Relaxed point defects in SrB5C2N2H3 (Cm)

Each is one defect in a periodic cell, named by the atoms that it adds and removes. Nearby atoms may have rearranged, and its site needn't be the most stable one. Unless it was free, the lattice is the bulk crystal's, which may come from another functional.

Be in place of one B atom (B39BeC16H24N16Sr8, charge -1), loosely relaxed in r2SCAN:
104
Lattice="8.9506 0 5.2737 9.0403 0 -5.2747 -0.0448 10.3555 5.2742" pbc="T T T"
C 8.839 -0.001 -4.605
H 9.665 4.183 -2.725
H 9.829 0.994 -2.632
Sr 7.685 2.492 -2.528
C 13.42 0.001 -0.131
N 15.679 1.302 -0.094
N 2.245 1.375 -0.108
C 4.432 0 -0.021
C 8.937 2.581 -0.03
N 6.711 3.883 0.032
B 5.959 5.185 0.008
N 11.208 6.427 0.018
N 6.707 6.48 0.001
B 10.47 7.741 -0.007
C 8.937 7.775 -0.016
B 3.689 1.329 0.061
N 6.703 1.301 0.079
B 8.185 1.291 0.134
N 11.198 1.28 0.086
B 12.68 1.288 0.079
B 5.967 2.598 0.122
B 10.451 2.575 0.063
B 14.95 2.587 0.051
B 3.696 3.901 0.082
B 8.191 3.88 0.093
N 11.204 3.873 0.058
B 12.689 3.869 0.082
B 10.458 5.158 0.108
B 8.192 6.479 0.092
B 8.16 9.072 0.146
C 4.46 2.613 0.435
C 13.451 2.578 0.405
C 8.947 5.175 0.421
C 8.942 0 0.488
B 4.525 2.622 2.093
B 13.555 2.576 2.069
B 9.016 5.186 2.088
B 13.52 7.731 2.093
B 4.559 7.776 2.069
B 9.156 10.353 2.23
H 14.134 1.575 2.526
H 14.161 3.562 2.524
H 9.621 6.169 2.549
H 5.164 6.79 2.523
H 5.139 8.776 2.527
H 9.579 0.985 2.624
H 5.109 1.636 2.569
H 3.394 2.622 2.628
H 12.437 2.591 2.618
H 5.112 3.612 2.564
H 9.594 4.192 2.562
H 16.884 5.147 2.621
H 7.889 5.207 2.622
H 14.107 6.74 2.563
H 12.389 7.73 2.627
H 3.44 7.762 2.618
H 14.104 8.716 2.569
H 9.783 9.355 2.642
H 7.863 -0.001 2.67
Sr 3.075 5.2 2.736
Sr 12.071 5.152 2.739
Sr 7.642 7.861 2.744
Sr 12.131 10.354 2.679
Sr 7.571 2.588 2.777
H 8.136 10.354 3.001
C 4.399 5.161 5.199
C 13.394 5.191 5.198
C 8.891 7.772 5.242
N 2.2 8.976 5.167
N 15.635 9.051 5.18
B 14.885 10.354 5.188
C 8.893 2.579 5.261
B 10.427 2.611 5.269
N 6.662 3.876 5.276
N 11.162 3.927 5.293
B 5.914 5.171 5.282
N 6.667 6.473 5.306
N 11.159 6.482 5.332
B 10.405 7.779 5.337
B 14.903 7.767 5.324
B 3.644 9.028 5.336
Be 1.364 10.353 5.342
B 5.895 10.353 5.349
B 8.115 1.282 5.421
B 8.147 3.873 5.367
B 10.413 5.197 5.382
B 3.652 6.452 5.356
B 8.146 6.473 5.366
B 12.644 6.483 5.356
B 5.919 7.756 5.395
N 6.66 9.05 5.353
B 8.141 9.064 5.408
N 11.154 9.073 5.36
B 12.636 9.068 5.354
B 10.407 10.354 5.425
C 8.902 5.178 5.695
C 4.412 7.742 5.709
C 13.404 7.776 5.678
B 8.971 5.168 7.362
B 8.952 10.354 7.423
H 9.549 6.161 7.837
H 9.534 9.367 7.898
Sr 7.527 7.767 8.051
Sr 11.986 10.354 8.09

Be in place of one B atom (B39BeC16H24N16Sr8, charge +1), loosely relaxed in r2SCAN:
104
Lattice="8.9506 0 5.2737 9.0403 0 -5.2747 -0.0448 10.3555 5.2742" pbc="T T T"
C 9.026 0.015 -5.139
H 7.683 0.01 -2.62
H 9.67 4.249 -2.643
Sr 12.211 0.016 -2.495
Sr 7.56 2.749 -2.539
C 8.969 2.612 -0.146
C 4.459 0.016 -0.043
B 5.979 0.023 0.043
C 13.463 0.021 -0.041
B 14.975 0.026 0.005
B 1.49 0.078 -0.001
N 2.249 1.337 0.01
N 6.729 1.325 0.029
B 8.215 1.325 0.034
N 11.237 1.307 -0.008
N 15.732 1.322 0.04
B 10.483 2.605 -0.029
N 6.739 3.898 0.04
N 11.236 3.904 0.015
B 5.989 5.198 0.049
N 11.238 6.466 0.033
B 10.505 7.74 0.042
B 8.186 9.1 0.019
B 10.489 0.02 0.076
B 3.725 1.325 0.093
B 12.718 1.318 0.087
B 5.986 2.611 0.113
B 14.985 2.608 0.126
B 3.727 3.913 0.112
B 8.223 3.896 0.075
B 12.719 3.905 0.096
B 10.49 5.178 0.111
N 6.754 6.503 0.077
B 8.218 6.477 0.21
C 8.977 7.798 0.157
C 8.976 0.033 0.355
C 4.48 2.614 0.438
C 13.472 2.61 0.43
C 8.982 5.18 0.45
Be 9.683 9.129 1.239
B 9.049 0.029 2.023
B 4.566 2.605 2.105
B 13.523 2.62 2.095
B 9.06 5.149 2.123
B 4.551 7.787 2.126
B 13.555 7.771 2.133
H 9.637 1.019 2.495
H 7.918 0.027 2.55
H 5.161 1.614 2.564
H 14.124 1.642 2.577
H 3.439 2.597 2.643
H 12.394 2.612 2.625
H 5.155 3.594 2.571
H 14.097 3.62 2.562
H 9.655 4.155 2.565
H 9.632 6.138 2.604
H 5.122 6.786 2.595
H 14.146 6.78 2.588
H 5.151 8.77 2.6
H 14.148 8.762 2.592
H 9.822 9.155 2.621
H 6.875 10.293 2.598
Sr 12.098 0.037 2.711
H 7.929 5.13 2.653
H 16.917 5.259 2.676
H 3.421 7.799 2.656
H 12.432 7.778 2.673
Sr 7.611 2.579 2.769
Sr 3.109 5.182 2.757
Sr 12.091 5.199 2.791
Sr 7.533 7.643 2.868
C 4.429 5.199 5.243
C 13.427 5.206 5.242
C 8.926 2.62 5.317
B 10.441 2.631 5.332
N 11.193 3.926 5.34
B 5.939 5.197 5.346
C 8.921 7.786 5.286
B 10.44 7.794 5.346
N 6.687 9.077 5.339
N 11.195 9.091 5.337
N 15.671 9.073 5.266
B 8.178 1.323 5.368
N 6.693 3.898 5.36
B 8.177 3.912 5.427
B 10.446 5.21 5.426
B 3.685 6.488 5.382
N 6.691 6.502 5.362
B 8.178 6.495 5.433
N 11.191 6.495 5.354
B 12.676 6.497 5.397
B 5.943 7.791 5.428
B 14.94 7.789 5.408
N 2.173 9.086 5.373
B 3.688 9.08 5.41
B 8.176 9.083 5.372
B 12.677 9.079 5.386
C 4.431 7.784 5.737
C 13.436 7.789 5.736
C 8.934 5.205 5.754
B 9.01 5.237 7.42
H 9.59 9.39 7.76
H 9.601 6.234 7.872
Sr 7.553 7.814 8.018

Be in place of one B atom (B39BeC16H24N16Sr8, atomic moments summing to 0.7 μB), loosely relaxed in r2SCAN:
104
Lattice="8.9506 0 5.2737 9.0403 0 -5.2747 -0.0448 10.3555 5.2742" pbc="T T T"
C 8.809 0.001 -4.606
B 9.205 0.002 -3.05
H 9.816 1.008 -2.66
H 9.661 4.188 -2.718
Sr 12.192 0 -2.573
Sr 7.646 2.569 -2.497
H 8.161 0.001 -2.346
C 13.428 -0.001 -0.12
B 14.939 0 -0.05
N 2.23 1.383 -0.126
C 4.42 0 -0.035
N 15.693 1.301 -0.047
C 8.935 2.582 -0.031
N 6.71 3.878 0.027
B 5.961 5.181 0.009
N 11.21 6.422 0.011
N 6.711 6.48 -0.001
B 10.484 7.729 -0.022
C 8.948 7.76 -0.02
B 5.937 0.001 0.058
B 10.456 0 0.145
B 3.682 1.326 0.056
N 6.7 1.301 0.061
B 8.185 1.29 0.124
N 11.202 1.282 0.081
B 12.686 1.289 0.079
B 5.96 2.594 0.113
B 10.451 2.576 0.06
B 14.957 2.591 0.063
B 3.7 3.904 0.083
B 8.192 3.881 0.097
N 11.209 3.868 0.053
B 12.694 3.872 0.083
B 10.464 5.151 0.108
B 8.19 6.468 0.088
B 8.182 9.045 0.138
C 4.452 2.608 0.428
C 13.454 2.578 0.406
C 8.951 5.174 0.426
C 8.943 0 0.472
B 8.995 0.002 2.137
B 4.524 2.618 2.089
B 13.558 2.582 2.072
B 9.018 5.183 2.094
B 13.523 7.738 2.091
B 4.563 7.775 2.075
H 14.145 1.584 2.529
H 14.159 3.572 2.524
H 5.164 6.786 2.528
H 5.149 8.774 2.529
H 9.578 0.99 2.61
H 5.117 1.635 2.564
H 3.396 2.613 2.625
H 12.44 2.59 2.621
H 5.109 3.612 2.552
H 9.596 4.19 2.567
H 7.889 5.199 2.626
H 16.881 5.158 2.624
H 9.618 6.17 2.553
H 14.108 6.744 2.556
H 12.395 7.743 2.629
H 3.445 7.767 2.622
H 14.116 8.722 2.563
H 9.772 9.352 2.615
H 7.86 0.001 2.66
Sr 7.558 2.593 2.745
Sr 3.078 5.198 2.741
Sr 12.075 5.159 2.739
Sr 12.063 0 2.762
Sr 7.601 7.788 2.782
B 10.439 2.629 5.249
C 4.404 5.162 5.207
C 13.399 5.194 5.209
C 8.89 7.774 5.249
N 2.188 8.973 5.153
N 15.649 9.056 5.23
C 8.904 2.592 5.25
N 6.668 3.875 5.27
N 11.167 3.936 5.283
B 5.917 5.174 5.279
N 6.664 6.478 5.299
N 11.164 6.485 5.33
B 10.406 7.778 5.338
B 14.913 7.766 5.339
B 3.641 9.028 5.33
N 6.655 9.056 5.336
Be 1.397 10.354 5.274
B 8.136 1.31 5.412
B 8.147 3.885 5.359
B 10.416 5.204 5.381
B 3.654 6.45 5.357
B 8.146 6.475 5.372
B 12.649 6.485 5.359
B 5.916 7.761 5.387
B 8.139 9.065 5.4
N 11.156 9.072 5.357
B 12.64 9.066 5.353
C 8.904 5.181 5.7
C 4.408 7.745 5.705
C 13.41 7.778 5.682
B 8.971 5.173 7.368
H 9.547 6.168 7.839
H 9.534 9.369 7.885
Sr 7.513 7.765 8.022
